Relaxed structures from a DFT study of Mg on Si's site at the 90° Shockley partial in Si (Fd-3m)

They can include metastable forms and reference structures, such as a clean host or a free molecule. Learned potentials proposed many of the starting structures, and made any amorphous part.

The defect in the dipole's cell (MgSi575, charge -2), relaxed in r2SCAN:
576
Lattice="18.8602 -18.9094 0.0129 21.0645 18.9094 -0.0214 0 0 15.3992" pbc="T T T"
Si 19.646 -16.149 0.018
Si 21.831 -15.349 0.02
Si 15.066 -13.006 0.028
Si 21.737 -12.991 0.015
Si 17.285 -12.205 0.019
Si 23.921 -12.163 0.013
Si 17.265 -9.837 0.017
Si 23.901 -9.821 0.009
Si 19.488 -9.052 0.012
Si 19.52 -6.691 0.012
Si 26.13 -6.701 0.001
Si 8.259 -5.882 0.011
Si 15.071 -5.894 0.006
Si 21.747 -5.903 0.008
Si 28.343 -5.932 0.024
Si 28.391 -3.587 0.035
Si 15.168 -3.529 0.004
Si 21.85 -3.544 0.007
Si 3.679 -2.76 0.02
Si 17.442 -2.755 0.005
Si 24.083 -2.757 -0.001
Si 17.739 -0.406 0.012
Si 1.081 0.394 0.029
Si 19.977 0.397 -0.006
Si 20.258 2.746 0.005
Si 7.34 2.79 0.001
Si 13.744 2.892 0.016
Si 22.506 3.54 0.005
Si 15.953 3.603 0.006
Si 29.379 5.819 0.032
Si 16.015 5.938 0.008
Si 22.62 5.899 0.003
Si 18.226 6.707 0.002
Si 24.866 6.672 0.008
Si 31.617 6.689 0.011
Si 24.895 9.04 0.004
Si 11.644 9.06 -0.009
Si 18.248 9.053 0.005
Si 13.849 9.825 0.026
Si 20.458 9.843 -0.002
Si 27.132 9.823 0.016
Si 20.423 12.197 -0.004
Si 27.104 12.2 0.002
Si 16.021 12.943 -0.008
Si 22.632 12.99 -0.005
Si 22.536 15.349 -0.007
Si 18.117 16.113 -0.013
Si 3.346 -0.4 0.081
Si 7.628 0.427 0.071
Si 29.288 3.411 0.059
Si 13.827 12.157 0.061
Si 30.603 -2.84 0.164
Si 13.348 0.611 0.262
Si 31.142 -0.593 0.687
Si 11.134 0.615 1.254
Si 33.369 -0.569 1.661
Si 11.719 -3.427 1.807
Si 10.578 2.866 1.759
Si 16.32 -16.151 1.94
Si 18.52 -15.354 1.945
Si 18.417 -12.994 1.941
Si 25.024 -12.96 1.923
Si 13.886 -12.222 1.941
Si 20.623 -12.203 1.938
Si 13.92 -9.846 1.933
Si 20.595 -9.847 1.935
Si 27.189 -9.82 1.907
Si 22.801 -9.051 1.935
Si 29.407 -9.095 1.926
Si 9.436 -9.041 1.945
Si 16.146 -9.04 1.942
Si 29.405 -6.775 1.934
Si 16.178 -6.671 1.943
Si 22.827 -6.703 1.933
Si 9.434 -6.639 1.932
Si 18.421 -5.897 1.939
Si 25.039 -5.928 1.926
Si 11.688 -5.826 1.871
Si 25.118 -3.583 1.927
Si 4.832 -3.538 1.949
Si 18.523 -3.537 1.941
Si 33.751 -2.87 1.931
Si 14.057 -2.702 1.909
Si 20.772 -2.749 1.931
Si 27.555 -0.485 1.886
Si 21.048 -0.399 1.913
Si 23.317 0.389 1.865
Si 37.703 0.393 1.912
Si 23.62 2.739 1.919
Si 4.078 2.761 1.934
Si 16.966 2.755 1.936
Mg 32.663 3.32 1.918
Si 19.191 3.544 1.933
Si 25.912 3.484 1.918
Si 6.228 3.607 1.905
Si 12.712 3.728 1.92
Si 19.298 5.899 1.928
Si 25.994 5.863 1.922
Si 32.719 5.906 1.92
Si 12.735 6.035 1.93
Si 14.95 6.737 1.934
Si 21.524 6.692 1.928
Si 8.341 6.767 1.862
Si 28.272 9.023 1.939
Si 14.954 9.064 1.946
Si 21.557 9.052 1.926
Si 17.153 9.845 1.929
Si 23.783 9.841 1.926
Si 17.117 12.187 1.929
Si 23.756 12.206 1.924
Si 19.313 12.977 1.923
Si 25.98 13.005 1.927
Si 19.216 15.324 1.917
Si 21.397 16.14 1.916
Si 21.075 18.5 1.925
Si 31.596 -6.004 2.023
Si 27.325 -2.823 1.957
Si 7.055 -2.705 1.957
Si 14.53 -0.375 2.009
Si 4.477 0.413 2.001
Si 16.747 0.4 1.96
Si 30.209 2.549 2.045
Si 28.259 6.623 1.962
Si 31.582 -3.678 2.093
Si 6.789 -0.34 2.107
Si 29.714 0.288 2.311
Si 11.233 -0.343 3.462
Si 34.29 0.351 3.702
Si 9.468 3.682 3.694
Si 15.06 -13.019 3.85
Si 26.09 -9.073 3.84
Si 12.776 -9.032 3.846
Si 12.793 -6.634 3.828
Si 10.658 -2.649 3.754
Si 24.285 -0.408 3.83
Si 36.573 -0.435 3.791
Si 1.101 0.402 3.845
Si 26.498 0.365 3.782
Si 13.686 2.781 3.826
Si 22.52 3.537 3.846
Si 22.631 5.901 3.848
Si 9.45 6.007 3.763
Si 24.88 6.678 3.844
Si 31.617 6.674 3.846
Si 18.237 9.035 3.85
Si 24.913 9.055 3.846
Si 20.415 12.186 3.85
Si 27.148 12.248 3.848
Si 22.621 12.981 3.847
Si 22.518 15.338 3.841
Si 18.118 16.134 3.841
Si 19.651 -16.146 3.87
Si 21.834 -15.343 3.869
Si 21.732 -12.992 3.862
Si 17.28 -12.216 3.863
Si 23.924 -12.196 3.857
Si 10.535 -9.851 3.889
Si 23.891 -9.854 3.856
Si 17.266 -9.848 3.86
Si 19.489 -9.06 3.86
Si 19.522 -6.7 3.858
Si 26.094 -6.747 3.851
Si 28.308 -6.044 3.856
Si 15.055 -5.868 3.866
Si 21.745 -5.907 3.857
Si 8.323 -5.802 3.865
Si 28.328 -3.738 3.865
Si 21.847 -3.552 3.854
Si 34.818 -3.608 3.878
Si 15.128 -3.492 3.871
Si 8.308 -3.388 3.854
Si 3.654 -2.769 3.865
Si 24.071 -2.764 3.85
Si 17.421 -2.742 3.867
Si 3.332 -0.408 3.869
Si 17.723 -0.393 3.922
Si 13.43 0.424 3.9
Si 19.995 0.395 3.872
Si 20.27 2.747 3.854
Si 26.947 2.704 3.909
Si 34.081 2.682 3.921
Si 7.296 2.892 3.856
Si 36.247 3.519 3.871
Si 15.901 3.552 3.856
Si 29.371 5.809 3.91
Si 15.993 5.904 3.858
Si 18.208 6.685 3.852
Si 11.642 6.772 3.851
Si 11.639 9.091 3.858
Si 13.857 9.816 3.877
Si 20.447 9.832 3.852
Si 27.154 9.854 3.856
Si 13.843 12.139 3.91
Si 16.02 12.959 3.862
Si 30.462 -2.873 4.03
Si 29.263 3.402 3.981
Si 7.702 0.602 4.124
Si 29.894 -0.626 4.527
Si 9.906 0.606 5.124
Si 27.686 -0.621 5.526
Si 10.446 2.85 5.625
Si 11.71 -3.434 5.74
Si 33.419 -0.441 5.704
Si 37.705 0.399 5.702
Si 8.355 6.746 5.713
Si 21.104 18.508 5.745
Si 16.349 -16.144 5.795
Si 18.544 -15.355 5.812
Si 18.416 -12.996 5.79
Si 25.022 -12.946 5.796
Si 13.941 -12.215 5.778
Si 20.622 -12.205 5.789
Si 13.914 -9.837 5.77
Si 20.591 -9.85 5.788
Si 27.195 -9.832 5.76
Si 16.149 -9.051 5.782
Si 22.798 -9.06 5.781
Si 29.4 -9.069 5.795
Si 9.425 -9.023 5.802
Si 16.18 -6.684 5.78
Si 22.819 -6.715 5.783
Si 29.398 -6.748 5.804
Si 9.429 -6.631 5.796
Si 31.602 -6.006 5.845
Si 18.424 -5.907 5.782
Si 25.029 -5.946 5.777
Si 11.681 -5.83 5.765
Si 4.817 -3.555 5.781
Si 25.089 -3.612 5.779
Si 18.531 -3.548 5.781
Si 27.297 -2.903 5.771
Si 20.779 -2.754 5.781
Si 33.702 -2.8 5.788
Si 7.025 -2.709 5.772
Si 14.017 -2.694 5.819
Si 21.059 -0.405 5.793
Si 4.315 0.407 5.821
Si 16.589 0.407 5.845
Si 23.294 0.399 5.777
Si 16.954 2.749 5.784
Si 4.08 2.772 5.782
Si 23.576 2.751 5.794
Si 19.188 3.537 5.776
Si 25.838 3.524 5.8
Si 32.894 3.488 5.797
Si 6.236 3.628 5.8
Si 12.658 3.582 5.752
Si 12.702 5.927 5.761
Si 19.296 5.896 5.776
Si 25.974 5.89 5.784
Si 32.784 5.869 5.76
Si 14.914 6.694 5.783
Si 21.525 6.684 5.774
Si 28.237 6.654 5.801
Si 14.936 9.034 5.799
Si 21.557 9.044 5.774
Si 28.262 9.044 5.79
Si 17.144 9.815 5.775
Si 23.783 9.829 5.773
Si 17.12 12.156 5.772
Si 23.751 12.195 5.769
Si 19.307 12.98 5.774
Si 25.973 12.99 5.771
Si 19.217 15.335 5.769
Si 21.403 16.143 5.768
Si 31.578 -3.686 5.9
Si 6.523 -0.374 5.883
Si 14.266 -0.334 5.946
Si 30.645 2.683 5.867
Si 31.232 0.371 6.161
Si 9.812 -0.374 7.309
Si 26.777 0.329 7.541
Si 10.407 -2.681 7.597
Si 24.453 -0.412 7.642
Si 34.513 0.376 7.593
Si 9.467 3.675 7.584
Si 9.441 5.997 7.64
Si 19.666 -16.147 7.729
Si 21.846 -15.345 7.726
Si 15.07 -13.002 7.713
Si 21.74 -12.988 7.714
Si 17.291 -12.206 7.717
Si 23.924 -12.16 7.712
Si 10.547 -9.868 7.716
Si 17.262 -9.839 7.714
Si 23.903 -9.819 7.709
Si 12.785 -9.057 7.698
Si 19.488 -9.053 7.713
Si 26.11 -9.039 7.686
Si 12.813 -6.671 7.676
Si 19.52 -6.692 7.712
Si 26.132 -6.699 7.701
Si 8.257 -5.874 7.717
Si 15.069 -5.898 7.706
Si 21.748 -5.903 7.709
Si 28.344 -5.932 7.724
Si 28.389 -3.587 7.732
Si 34.806 -3.639 7.686
Si 8.181 -3.505 7.703
Si 15.167 -3.532 7.705
Si 21.854 -3.544 7.709
Si 3.679 -2.76 7.721
Si 17.44 -2.757 7.706
Si 24.089 -2.755 7.702
Si 17.737 -0.408 7.714
Si 36.725 -0.407 7.658
Si 1.085 0.396 7.73
Si 19.974 0.396 7.697
Si 20.249 2.746 7.711
Si 27.027 2.693 7.666
Si 34.004 2.711 7.731
Si 7.344 2.79 7.698
Si 13.741 2.893 7.714
Si 29.345 3.424 7.737
Si 22.495 3.541 7.715
Si 36.227 3.541 7.699
Si 15.949 3.604 7.704
Si 29.368 5.825 7.719
Si 16.014 5.939 7.708
Si 22.617 5.899 7.705
Si 31.619 6.637 7.69
Si 11.645 6.738 7.682
Si 18.225 6.708 7.701
Si 24.864 6.676 7.709
Si 24.893 9.043 7.706
Si 11.645 9.06 7.691
Si 18.247 9.053 7.703
Si 13.85 9.824 7.725
Si 20.456 9.844 7.698
Si 27.131 9.822 7.715
Si 20.422 12.199 7.698
Si 27.104 12.199 7.703
Si 16.023 12.937 7.691
Si 22.631 12.991 7.695
Si 22.535 15.351 7.693
Si 18.102 16.135 7.687
Si 3.348 -0.4 7.782
Si 7.628 0.427 7.771
Si 13.828 12.156 7.76
Si 30.602 -2.853 7.86
Si 13.347 0.611 7.962
Si 31.142 -0.605 8.354
Si 11.133 0.616 8.954
Si 33.348 -0.603 9.357
Si 11.718 -3.426 9.506
Si 10.577 2.867 9.458
Si 16.325 -16.144 9.64
Si 18.529 -15.346 9.644
Si 18.423 -12.989 9.64
Si 25.025 -12.959 9.622
Si 13.899 -12.262 9.64
Si 20.63 -12.197 9.637
Si 13.892 -9.868 9.632
Si 20.6 -9.841 9.634
Si 27.191 -9.82 9.607
Si 16.132 -9.066 9.641
Si 29.408 -9.096 9.626
Si 9.435 -9.047 9.646
Si 22.808 -9.042 9.635
Si 29.405 -6.777 9.634
Si 16.167 -6.689 9.642
Si 22.838 -6.692 9.633
Si 9.434 -6.639 9.632
Si 18.414 -5.908 9.638
Si 25.053 -5.91 9.626
Si 11.687 -5.826 9.57
Si 25.145 -3.558 9.628
Si 4.833 -3.538 9.649
Si 18.519 -3.545 9.641
Si 33.749 -2.895 9.629
Si 20.77 -2.753 9.631
Si 14.055 -2.703 9.608
Si 21.046 -0.402 9.613
Si 27.617 -0.427 9.587
Si 23.318 0.387 9.565
Si 37.707 0.402 9.613
Si 23.621 2.738 9.619
Si 4.093 2.764 9.633
Si 16.957 2.755 9.636
Si 32.741 3.381 9.635
Si 19.18 3.546 9.633
Si 25.92 3.484 9.618
Si 6.24 3.609 9.604
Si 12.711 3.728 9.62
Si 32.719 5.799 9.624
Si 19.295 5.9 9.628
Si 25.993 5.863 9.622
Si 12.733 6.034 9.63
Si 14.948 6.736 9.634
Si 21.52 6.694 9.627
Si 8.342 6.768 9.561
Si 28.269 9.022 9.64
Si 14.954 9.063 9.646
Si 21.554 9.053 9.626
Si 17.154 9.842 9.628
Si 23.779 9.844 9.626
Si 17.118 12.183 9.627
Si 23.755 12.208 9.624
Si 19.309 12.986 9.622
Si 25.979 13.004 9.627
Si 19.207 15.338 9.614
Si 21.394 16.141 9.615
Si 21.08 18.502 9.625
Si 31.596 -6.008 9.723
Si 27.361 -2.785 9.659
Si 7.053 -2.699 9.656
Si 14.527 -0.375 9.708
Si 4.48 0.415 9.7
Si 16.743 0.4 9.66
Si 30.387 2.649 9.735
Si 28.259 6.621 9.662
Si 31.575 -3.683 9.795
Si 6.789 -0.336 9.807
Si 29.817 0.337 10.026
Si 11.232 -0.342 11.161
Si 34.246 0.338 11.378
Si 9.47 3.683 11.395
Si 26.093 -9.069 11.539
Si 12.791 -6.636 11.527
Si 24.078 -2.76 11.549
Si 10.658 -2.647 11.453
Si 24.297 -0.406 11.525
Si 36.565 -0.415 11.487
Si 1.108 0.403 11.542
Si 26.516 0.369 11.478
Si 20.263 2.747 11.549
Si 33.978 2.709 11.52
Si 13.682 2.781 11.527
Si 22.51 3.538 11.537
Si 36.215 3.524 11.54
Si 22.629 5.901 11.544
Si 9.449 6.007 11.463
Si 24.878 6.679 11.543
Si 24.911 9.056 11.544
Si 20.414 12.187 11.545
Si 27.147 12.248 11.546
Si 22.62 12.982 11.546
Si 22.518 15.338 11.54
Si 18.106 16.145 11.54
Si 19.672 -16.144 11.557
Si 21.849 -15.339 11.562
Si 15.064 -13.017 11.564
Si 21.736 -12.989 11.563
Si 17.287 -12.217 11.564
Si 23.927 -12.193 11.557
Si 10.546 -9.874 11.569
Si 17.263 -9.851 11.562
Si 23.894 -9.85 11.555
Si 19.488 -9.061 11.559
Si 12.776 -9.037 11.551
Si 19.523 -6.701 11.557
Si 26.098 -6.742 11.55
Si 28.312 -6.039 11.555
Si 15.053 -5.872 11.565
Si 21.747 -5.906 11.556
Si 8.319 -5.792 11.558
Si 28.335 -3.731 11.566
Si 21.851 -3.551 11.552
Si 34.817 -3.619 11.578
Si 15.126 -3.495 11.57
Si 8.307 -3.381 11.55
Si 3.654 -2.769 11.563
Si 17.419 -2.744 11.566
Si 3.336 -0.408 11.567
Si 17.721 -0.395 11.62
Si 13.429 0.425 11.6
Si 19.991 0.394 11.569
Si 26.989 2.699 11.582
Si 7.299 2.893 11.558
Si 15.897 3.553 11.557
Si 29.363 5.816 11.623
Si 15.991 5.904 11.558
Si 31.619 6.627 11.57
Si 18.207 6.686 11.552
Si 11.642 6.771 11.551
Si 18.236 9.035 11.551
Si 11.639 9.09 11.559
Si 13.857 9.815 11.578
Si 20.446 9.833 11.55
Si 27.152 9.854 11.556
Si 13.842 12.137 11.612
Si 16.022 12.95 11.561
Si 30.468 -2.866 11.734
Si 29.338 3.415 11.697
Si 7.702 0.602 11.824
Si 29.916 -0.611 12.245
Si 9.906 0.606 12.824
Si 27.694 -0.615 13.228
Si 10.446 2.85 13.328
Si 11.71 -3.434 13.438
Si 33.417 -0.458 13.404
Si 37.709 0.396 13.403
Si 8.355 6.745 13.414
Si 21.108 18.507 13.437
Si 16.352 -16.145 13.476
Si 18.546 -15.353 13.474
Si 18.417 -12.995 13.493
Si 25.022 -12.946 13.496
Si 13.943 -12.214 13.493
Si 20.623 -12.204 13.489
Si 13.915 -9.836 13.476
Si 20.592 -9.849 13.487
Si 27.195 -9.832 13.46
Si 16.15 -9.051 13.485
Si 22.799 -9.059 13.48
Si 29.4 -9.069 13.494
Si 9.423 -9.021 13.48
Si 16.181 -6.684 13.479
Si 22.821 -6.713 13.482
Si 29.397 -6.749 13.503
Si 9.426 -6.63 13.476
Si 31.6 -6.006 13.546
Si 18.424 -5.907 13.481
Si 25.031 -5.944 13.476
Si 11.68 -5.83 13.464
Si 4.817 -3.555 13.479
Si 25.093 -3.609 13.479
Si 18.531 -3.548 13.478
Si 27.303 -2.898 13.472
Si 20.779 -2.754 13.477
Si 33.701 -2.811 13.481
Si 7.025 -2.709 13.47
Si 14.017 -2.694 13.518
Si 21.059 -0.404 13.487
Si 4.315 0.407 13.521
Si 16.588 0.407 13.544
Si 23.295 0.399 13.468
Si 16.953 2.749 13.483
Si 4.08 2.772 13.482
Si 23.579 2.75 13.469
Si 19.188 3.537 13.475
Si 25.844 3.521 13.469
Si 32.907 3.489 13.487
Si 6.236 3.629 13.5
Si 12.657 3.582 13.454
Si 12.702 5.927 13.461
Si 19.296 5.896 13.475
Si 25.974 5.889 13.478
Si 32.787 5.87 13.496
Si 14.914 6.694 13.484
Si 21.525 6.684 13.472
Si 28.237 6.654 13.522
Si 14.936 9.033 13.5
Si 21.556 9.044 13.472
Si 28.261 9.044 13.487
Si 17.144 9.814 13.477
Si 23.783 9.829 13.472
Si 17.12 12.156 13.475
Si 23.751 12.194 13.468
Si 19.308 12.978 13.468
Si 25.973 12.99 13.47
Si 19.219 15.332 13.461
Si 21.404 16.143 13.465
Si 31.575 -3.687 13.606
Si 6.523 -0.374 13.583
Si 14.266 -0.334 13.645
Si 30.657 2.686 13.618
Si 31.242 0.373 13.894
Si 9.812 -0.375 15.009
Si 26.761 0.328 15.24
Si 10.407 -2.682 15.297
Si 24.445 -0.413 15.336
Si 34.556 0.346 15.257
Si 26.995 2.697 15.343
Si 34.119 2.656 15.337
Si 9.464 3.675 15.286
Si 9.441 5.997 15.34
Si 10.535 -9.841 15.393
Si 12.785 -9.052 15.403
Si 26.108 -9.04 15.385
Si 12.815 -6.669 15.374
Si 34.808 -3.632 15.391
Si 8.183 -3.51 15.399
Si 36.745 -0.442 15.351
Si 36.264 3.534 15.367
Si 11.645 6.738 15.382
